Relaxed structures: Pm-3m YPt3(111) on Im-3m Na(100)

3 cells of YPt3(111) on 5 of Na(100), with [10-1] along [01-1]; the film is strained by +2.3% and −1.5% in the plane and −0.2% along its normal. The learned potential PET-MAD placed the film on the substrate, for up to three pairs of terminations. DFT then relaxed up to 6 Å on each side of the interface, with the rest of the substrate held and the rest of the film rigid, and the same atoms of each slab alone.

The interface (30 Na, 45 Pt and 15 Y atoms), relaxed in r2SCAN+rVV10:
90
Lattice="4.1834 4.1834 0 -12.5501 8.3667 0 0 0 35.84" pbc="T T F"
Na -2.087 2.096 6.854
Na 2.096 2.096 6.854
Na -6.27 6.28 6.854
Na -2.087 6.28 6.854
Na -6.27 10.463 6.854
Na 0.001 0.002 9.01
Na -4.182 4.185 9.01
Na 0.001 4.185 9.01
Na -8.365 8.368 9.01
Na -4.182 8.368 9.01
Na -2.09 2.092 11.079
Na 2.094 2.092 11.079
Na -6.273 6.276 11.079
Na -2.09 6.276 11.079
Na -6.273 10.459 11.079
Na -4.327 8.806 13.239
Na -4.042 3.686 13.272
Na -0.169 3.738 13.418
Na -12.542 8.368 13.398
Na -8.198 8.791 13.42
Na -5.864 6.206 14.762
Na -2.516 6.293 14.764
Na 1.616 5.352 15.638
Na -9.985 7.129 15.617
Na 0.546 1.594 17.077
Na -1.734 4.045 17.141
Na -6.644 8.425 17.148
Na -8.917 10.87 17.074
Na -7.608 5.091 17.171
Na -0.768 7.383 17.175
Y 1.391 4.833 19.43
Y -4.185 6.231 19.4
Y -9.777 7.616 19.429
Pt -0.683 2.728 19.482
Pt -3.454 3.45 19.499
Pt -1.375 5.587 19.491
Pt -6.992 6.897 19.488
Pt -2.085 8.319 19.52
Pt -4.951 8.99 19.502
Pt -7.687 9.707 19.484
Pt -10.477 10.4 19.48
Pt -8.37 12.516 19.454
Pt -1.197 1.128 21.814
Pt 0.921 3.247 21.814
Y -1.862 3.932 21.796
Pt -4.651 4.644 21.815
Y -7.467 5.312 21.804
Pt 0.22 6.022 21.824
Pt -2.602 6.703 21.817
Pt -5.373 7.398 21.817
Pt -8.179 8.099 21.812
Pt -10.948 8.804 21.816
Pt -6.062 10.218 21.822
Y -8.852 10.9 21.79
Y 0.418 1.63 24.158
Pt -2.371 2.327 24.158
Pt 2.509 3.722 24.158
Pt -0.28 4.419 24.158
Pt -3.068 5.116 24.158
Pt -5.857 5.814 24.158
Pt -8.646 6.511 24.158
Y -0.977 7.208 24.158
Pt -3.766 7.905 24.158
Y -6.555 8.602 24.158
Pt -9.343 9.3 24.158
Pt -7.252 11.391 24.158
Pt 2.059 2.124 26.498
Pt -0.765 2.814 26.503
Pt -3.518 3.519 26.498
Pt 4.11 4.173 26.498
Y 1.33 4.903 26.493
Pt -1.468 5.568 26.498
Y -4.248 6.298 26.493
Pt -7.046 6.962 26.498
Y -9.826 7.692 26.493
Pt -2.16 8.392 26.503
Pt -4.913 9.097 26.498
Pt -7.738 9.786 26.503
Pt -1.262 1.195 28.799
Pt 0.856 3.315 28.797
Pt -4.721 4.71 28.797
Pt 0.152 6.079 28.793
Pt -2.656 6.773 28.799
Pt -5.426 7.474 28.793
Pt -8.234 8.168 28.799
Pt -11.003 8.868 28.793
Pt -6.116 10.287 28.797
Y -1.939 3.99 29.016
Y -7.517 5.384 29.016
Y -8.911 10.962 29.016

The strained slab of Pm-3m YPt3(111) alone (45 Pt and 15 Y atoms), relaxed in r2SCAN+rVV10:
60
Lattice="4.1834 4.1834 0 -12.5501 8.3667 0 0 0 23.04" pbc="T T F"
Y 1.401 4.812 6.7
Y -4.176 6.207 6.7
Y -9.754 7.601 6.7
Pt -0.686 2.719 6.907
Pt -3.458 3.418 6.9
Pt -1.391 5.491 6.899
Pt -6.969 6.885 6.899
Pt -2.08 8.297 6.907
Pt -4.852 8.995 6.9
Pt -7.658 9.691 6.907
Pt -10.43 10.39 6.9
Pt -8.363 12.463 6.899
Pt -1.2 1.102 9.175
Pt 0.929 3.231 9.174
Y -1.869 3.899 9.183
Pt -4.649 4.626 9.174
Y -7.446 5.294 9.183
Pt 0.226 5.986 9.174
Pt -2.594 6.679 9.175
Pt -5.352 7.381 9.174
Pt -8.172 8.074 9.175
Pt -10.93 8.775 9.174
Pt -6.043 10.204 9.174
Y -8.841 10.871 9.183
Y 0.431 1.603 11.521
Pt -2.357 2.3 11.521
Pt 2.523 3.695 11.521
Pt -0.266 4.392 11.521
Pt -3.055 5.089 11.521
Pt -5.844 5.786 11.521
Pt -8.633 6.484 11.521
Y -0.963 7.181 11.521
Pt -3.752 7.878 11.521
Y -6.541 8.575 11.521
Pt -9.33 9.272 11.521
Pt -7.238 11.364 11.521
Pt 2.073 2.097 13.861
Pt -0.752 2.786 13.866
Pt -3.505 3.492 13.861
Pt 4.123 4.146 13.861
Y 1.343 4.876 13.856
Pt -1.455 5.54 13.861
Y -4.234 6.27 13.856
Pt -7.032 6.935 13.861
Y -9.812 7.665 13.856
Pt -2.146 8.364 13.866
Pt -4.899 9.069 13.861
Pt -7.724 9.759 13.866
Pt -1.248 1.168 16.162
Pt 0.87 3.288 16.16
Pt -4.708 4.682 16.16
Pt 0.166 6.052 16.156
Pt -2.642 6.746 16.162
Pt -5.412 7.447 16.156
Pt -8.22 8.14 16.162
Pt -10.99 8.841 16.156
Pt -6.102 10.26 16.16
Y -1.925 3.962 16.379
Y -7.503 5.357 16.379
Y -8.898 10.934 16.379
